Relaxed structures from a DFT study of NF3 adsorbed on amorphous InGaZnO4 with 6.9 OH per nm²

They can include metastable forms and reference structures, such as a clean host or a free molecule. Learned potentials proposed many of the starting structures, and made any amorphous part.

A slab (F3Ga12H14In12NO55Zn12), relaxed in r2SCAN+rVV10 with the first 49 atoms held:
109
Lattice="10.829 0 0 0.3179 10.7511 0 0 0 29" pbc="T T F"
H 6.159 1.301 5.038
H 9.985 6.903 5
O 6.706 1.677 5.732
H 1.831 8.44 5.737
O 10.09 6.826 5.95
H 6.772 5.285 6.134
O 8.868 9.608 6.05
O 2.513 8.651 6.381
H 3.297 10.146 6.561
Zn 3.717 7.121 6.902
Zn 6.086 3.032 7.03
O 6.423 4.947 6.963
O 2.601 5.678 7.016
In 7.698 0.346 7.124
Zn 0.766 6.134 7.088
Ga 9.493 8.29 7.071
O 3.888 10.652 7.162
O 5.386 7.717 7.442
O 4.489 2.702 8.114
O 0.259 7.92 8.051
O 1.716 3.176 8.243
Zn 1.709 9.127 8.236
Ga 4.83 9.322 8.173
O 7.258 2.042 8.269
In 2.622 1.39 8.402
H 9.552 5.044 8.396
O 10.501 5.272 8.447
O 8.415 7.617 8.45
O 6.345 10.305 8.376
In 3.377 4.463 8.578
In 6.727 6.307 8.645
O 9.246 10.389 8.787
O 0.994 0.127 8.881
O 3.435 8.629 9.243
In 5.629 1.426 9.6
O 8.09 4.944 9.619
O 4.987 5.459 9.582
Ga 10.218 0.599 9.681
O 9.913 2.411 9.734
Zn 8.079 2.971 9.749
In 10.23 7.105 9.838
In 7.68 9.351 9.783
In 0.573 3.853 9.89
O 3.678 0.929 10.12
O 2.184 5.177 10.183
Zn 4.381 7.154 10.381
O 6.287 7.765 10.385
O 6.467 2.804 10.964
Zn 2.419 8.977 10.968
O 0.566 8.504 10.879
O 6.59 0.079 10.97
O 1.538 2.362 11.115
O 10.399 5.537 11.212
Zn 5.67 4.574 11.297
Ga 8.677 4.978 11.434
O 8.769 8.318 11.438
O 9.96 0.345 11.521
Ga 2.893 1.193 11.859
O 3.302 7.316 11.907
Ga 7.122 7.542 12.084
Ga 10.278 9.337 12.077
O 8.908 3.304 12.204
O 7.183 5.714 12.216
In 2.304 5.429 12.281
O 3.047 10.11 12.319
In 10.751 2.18 12.442
In 6.539 1.257 12.598
O 4.256 4.599 12.667
O 4.452 1.645 12.866
Zn 4.103 8.618 13.146
O 6.006 8.482 13.187
O 1.631 1.341 13.446
O 0.96 4.067 13.533
Ga 4.724 3.227 13.766
O 1.328 6.593 13.834
O 10.811 9.624 13.818
O 6.597 2.935 14.017
Ga 8.398 3.354 14.009
O 7.423 0.032 14.066
Zn 1.889 10.301 14.171
H 1.869 7.27 14.291
O 9.736 2.105 14.439
O 8.383 7.913 14.451
O 9.111 4.921 14.59
Ga 7.032 9.167 14.565
Zn 9.225 0.303 14.727
O 2.928 8.722 14.733
Ga 0.211 5.352 14.76
In 1.491 2.553 15.095
Zn 10.291 8.414 15.222
O 3.62 3.09 15.271
F 4.263 6.081 15.46
Ga 8.488 6.394 15.524
H 3.402 8.842 15.563
H 3.755 3.777 15.933
O 1.401 0.667 16.01
O 10.317 6.681 15.951
O 6.058 9.06 16.099
O 0.969 4.273 16.191
O 9.966 10.035 16.344
H 0.619 0.413 16.52
H 5.975 9.902 16.555
O 7.12 6.186 16.651
N 4.202 6.393 16.808
H 6.682 7.044 16.757
H 0.511 4.329 17.034
F 2.868 6.713 16.959
H 9.32 9.956 17.05
F 4.242 5.124 17.384

A slab (F3Ga12H14In12NO55Zn12), relaxed in r2SCAN+rVV10 with the first 49 atoms held:
109
Lattice="10.829 0 0 0.3179 10.7511 0 0 0 29" pbc="T T F"
H 6.159 1.301 5.038
H 9.985 6.903 5
O 6.706 1.677 5.732
H 1.831 8.44 5.737
O 10.09 6.826 5.95
H 6.772 5.285 6.134
O 8.868 9.608 6.05
O 2.513 8.651 6.381
H 3.297 10.146 6.561
Zn 3.717 7.121 6.902
Zn 6.086 3.032 7.03
O 6.423 4.947 6.963
O 2.601 5.678 7.016
In 7.698 0.346 7.124
Zn 0.766 6.134 7.088
Ga 9.493 8.29 7.071
O 3.888 10.652 7.162
O 5.386 7.717 7.442
O 4.489 2.702 8.114
O 0.259 7.92 8.051
O 1.716 3.176 8.243
Zn 1.709 9.127 8.236
Ga 4.83 9.322 8.173
O 7.258 2.042 8.269
In 2.622 1.39 8.402
H 9.552 5.044 8.396
O 10.501 5.272 8.447
O 8.415 7.617 8.45
O 6.345 10.305 8.376
In 3.377 4.463 8.578
In 6.727 6.307 8.645
O 9.246 10.389 8.787
O 0.994 0.127 8.881
O 3.435 8.629 9.243
In 5.629 1.426 9.6
O 8.09 4.944 9.619
O 4.987 5.459 9.582
Ga 10.218 0.599 9.681
O 9.913 2.411 9.734
Zn 8.079 2.971 9.749
In 10.23 7.105 9.838
In 7.68 9.351 9.783
In 0.573 3.853 9.89
O 3.678 0.929 10.12
O 2.184 5.177 10.183
Zn 4.381 7.154 10.381
O 6.287 7.765 10.385
O 6.467 2.804 10.964
Zn 2.419 8.977 10.968
O 0.567 8.503 10.881
O 6.585 0.077 10.971
O 1.537 2.358 11.115
O 10.399 5.535 11.212
Zn 5.677 4.578 11.29
Ga 8.678 4.974 11.439
O 8.771 8.321 11.435
O 9.962 0.343 11.521
Ga 2.892 1.192 11.861
O 3.299 7.318 11.903
Ga 7.124 7.547 12.086
Ga 10.28 9.337 12.08
O 8.902 3.291 12.197
O 7.184 5.718 12.214
In 2.303 5.432 12.276
O 3.046 10.108 12.325
In 10.751 2.177 12.441
In 6.536 1.261 12.595
O 4.259 4.61 12.655
O 4.444 1.649 12.881
Zn 4.102 8.614 13.146
O 6.004 8.493 13.182
O 1.632 1.339 13.45
O 0.969 4.067 13.524
Ga 4.726 3.243 13.756
O 1.326 6.594 13.831
O 10.816 9.624 13.821
O 6.593 2.938 14.006
Ga 8.398 3.35 14.007
O 7.432 0.046 14.064
Zn 1.897 10.296 14.18
H 1.864 7.279 14.283
O 9.744 2.112 14.442
O 8.378 7.925 14.42
O 9.122 4.938 14.513
Ga 7.032 9.184 14.557
Zn 9.233 0.309 14.738
Ga 0.202 5.354 14.741
O 2.917 8.689 14.732
In 1.497 2.564 15.088
Zn 10.286 8.411 15.22
O 3.619 3.185 15.272
Ga 8.469 6.39 15.461
H 3.391 8.765 15.568
H 3.693 3.957 15.845
O 10.285 6.673 15.938
O 1.422 0.678 16.01
O 6.073 9.063 16.096
O 0.95 4.279 16.185
O 9.978 10.024 16.343
H 0.648 0.424 16.531
O 7.058 6.062 16.506
H 6.572 6.886 16.647
H 6.001 9.897 16.569
N 7.727 3.04 16.76
F 7.94 1.68 17.01
H 0.458 4.32 17.01
H 9.335 9.954 17.054
F 6.466 3.212 17.238
F 8.504 3.622 17.74

A slab (F3Ga12H14In12NO55Zn12), relaxed in r2SCAN+rVV10 with the first 49 atoms held:
109
Lattice="10.829 0 0 0.3179 10.7511 0 0 0 29" pbc="T T F"
H 6.159 1.301 5.038
H 9.985 6.903 5
O 6.706 1.677 5.732
H 1.831 8.44 5.737
O 10.09 6.826 5.95
H 6.772 5.285 6.134
O 8.868 9.608 6.05
O 2.513 8.651 6.381
H 3.297 10.146 6.561
Zn 3.717 7.121 6.902
Zn 6.086 3.032 7.03
O 6.423 4.947 6.963
O 2.601 5.678 7.016
In 7.698 0.346 7.124
Zn 0.766 6.134 7.088
Ga 9.493 8.29 7.071
O 3.888 10.652 7.162
O 5.386 7.717 7.442
O 4.489 2.702 8.114
O 0.259 7.92 8.051
O 1.716 3.176 8.243
Zn 1.709 9.127 8.236
Ga 4.83 9.322 8.173
O 7.258 2.042 8.269
In 2.622 1.39 8.402
H 9.552 5.044 8.396
O 10.501 5.272 8.447
O 8.415 7.617 8.45
O 6.345 10.305 8.376
In 3.377 4.463 8.578
In 6.727 6.307 8.645
O 9.246 10.389 8.787
O 0.994 0.127 8.881
O 3.435 8.629 9.243
In 5.629 1.426 9.6
O 8.09 4.944 9.619
O 4.987 5.459 9.582
Ga 10.218 0.599 9.681
O 9.913 2.411 9.734
Zn 8.079 2.971 9.749
In 10.23 7.105 9.838
In 7.68 9.351 9.783
In 0.573 3.853 9.89
O 3.678 0.929 10.12
O 2.184 5.177 10.183
Zn 4.381 7.154 10.381
O 6.287 7.765 10.385
O 6.467 2.804 10.964
Zn 2.419 8.977 10.968
O 0.566 8.502 10.883
O 6.586 0.077 10.97
O 1.539 2.358 11.113
O 10.4 5.537 11.212
Zn 5.678 4.578 11.29
Ga 8.679 4.977 11.438
O 8.769 8.32 11.441
O 9.963 0.341 11.521
Ga 2.893 1.191 11.863
O 3.298 7.318 11.903
Ga 7.12 7.547 12.085
Ga 10.28 9.335 12.084
O 8.906 3.292 12.188
O 7.183 5.718 12.213
In 2.302 5.432 12.277
O 3.044 10.108 12.325
In 10.753 2.175 12.437
In 6.534 1.259 12.596
O 4.26 4.611 12.655
O 4.445 1.65 12.883
Zn 4.098 8.614 13.148
O 6 8.493 13.179
O 1.633 1.339 13.45
O 0.968 4.07 13.522
Ga 4.73 3.245 13.756
O 1.325 6.596 13.832
O 10.807 9.621 13.829
O 6.599 2.941 14
Ga 8.403 3.35 13.996
O 7.421 0.041 14.068
Zn 1.891 10.297 14.184
H 1.859 7.283 14.287
O 9.745 2.11 14.431
O 9.12 4.939 14.508
O 8.359 7.922 14.454
Ga 7.013 9.183 14.566
Zn 9.223 0.313 14.732
Ga 0.199 5.36 14.739
O 2.918 8.695 14.736
In 1.497 2.568 15.085
Zn 10.259 8.418 15.237
O 3.621 3.191 15.272
Ga 8.459 6.374 15.476
H 3.401 8.776 15.566
H 3.682 3.976 15.828
O 10.277 6.672 15.942
O 1.415 0.684 16.01
O 6.03 9.061 16.088
O 0.957 4.287 16.179
O 9.951 10.044 16.35
H 0.64 0.438 16.534
O 7.05 6.025 16.519
H 5.937 9.895 16.556
F 7.881 3.074 16.707
H 6.556 6.843 16.666
F 6.28 1.65 16.886
N 6.501 3.021 16.939
H 0.481 4.334 17.012
H 9.295 9.983 17.05
F 6.448 3.256 18.288

A slab (F3Ga12H14In12NO55Zn12), relaxed in r2SCAN+rVV10 with the first 49 atoms held:
109
Lattice="10.829 0 0 0.3179 10.7511 0 0 0 29" pbc="T T F"
H 6.159 1.301 5.038
H 9.985 6.903 5
O 6.706 1.677 5.732
H 1.831 8.44 5.737
O 10.09 6.826 5.95
H 6.772 5.285 6.134
O 8.868 9.608 6.05
O 2.513 8.651 6.381
H 3.297 10.146 6.561
Zn 3.717 7.121 6.902
Zn 6.086 3.032 7.03
O 6.423 4.947 6.963
O 2.601 5.678 7.016
In 7.698 0.346 7.124
Zn 0.766 6.134 7.088
Ga 9.493 8.29 7.071
O 3.888 10.652 7.162
O 5.386 7.717 7.442
O 4.489 2.702 8.114
O 0.259 7.92 8.051
O 1.716 3.176 8.243
Zn 1.709 9.127 8.236
Ga 4.83 9.322 8.173
O 7.258 2.042 8.269
In 2.622 1.39 8.402
H 9.552 5.044 8.396
O 10.501 5.272 8.447
O 8.415 7.617 8.45
O 6.345 10.305 8.376
In 3.377 4.463 8.578
In 6.727 6.307 8.645
O 9.246 10.389 8.787
O 0.994 0.127 8.881
O 3.435 8.629 9.243
In 5.629 1.426 9.6
O 8.09 4.944 9.619
O 4.987 5.459 9.582
Ga 10.218 0.599 9.681
O 9.913 2.411 9.734
Zn 8.079 2.971 9.749
In 10.23 7.105 9.838
In 7.68 9.351 9.783
In 0.573 3.853 9.89
O 3.678 0.929 10.12
O 2.184 5.177 10.183
Zn 4.381 7.154 10.381
O 6.287 7.765 10.385
O 6.467 2.804 10.964
Zn 2.419 8.977 10.968
O 0.565 8.51 10.875
O 6.565 0.07 10.959
O 1.551 2.356 11.126
O 10.397 5.538 11.207
Zn 5.663 4.561 11.268
Ga 8.675 4.979 11.427
O 8.772 8.329 11.415
O 9.98 0.344 11.523
Ga 2.907 1.198 11.882
O 3.281 7.303 11.904
Ga 7.136 7.577 12.1
Ga 10.274 9.34 12.077
O 8.938 3.326 12.219
O 7.188 5.732 12.218
In 2.291 5.419 12.271
O 3.042 10.109 12.327
In 10.768 2.16 12.453
In 6.504 1.226 12.598
O 4.286 4.644 12.67
O 4.442 1.718 12.898
O 5.947 8.491 13.189
Zn 4.047 8.603 13.166
O 1.627 1.304 13.481
O 0.939 4.016 13.478
O 1.148 6.563 13.747
Ga 4.816 3.307 13.814
O 10.745 9.536 13.848
O 7.808 10.693 13.931
O 6.649 2.847 14.015
Ga 8.43 3.303 14.015
H 5.615 5.767 14.014
H 1.656 7.246 14.233
O 8.232 7.699 14.227
Zn 1.81 10.254 14.19
O 9.742 2.064 14.444
Ga 7.029 9.165 14.537
O 9.046 4.93 14.667
Ga 10.961 5.258 14.684
O 2.82 8.637 14.713
Zn 9.223 0.287 14.798
O 5.954 5.536 14.891
In 1.576 2.561 15.099
Ga 7.664 6.133 15.066
Zn 9.914 8.303 15.121
O 3.656 3.231 15.286
H 3.221 8.676 15.587
H 3.751 4.004 15.856
O 1.357 0.667 15.976
F 10.574 6.711 15.955
O 0.9 4.258 16.1
O 6.471 9.218 16.244
O 9.515 9.807 16.305
H 6.584 8.349 16.654
H 8.644 9.748 16.724
H 0.915 0.486 16.811
F 7.753 6.625 16.796
H 0.654 4.411 17.039
N 9.632 5.705 18.318
F 0.26 4.883 18.554
O 9.672 6.665 18.863
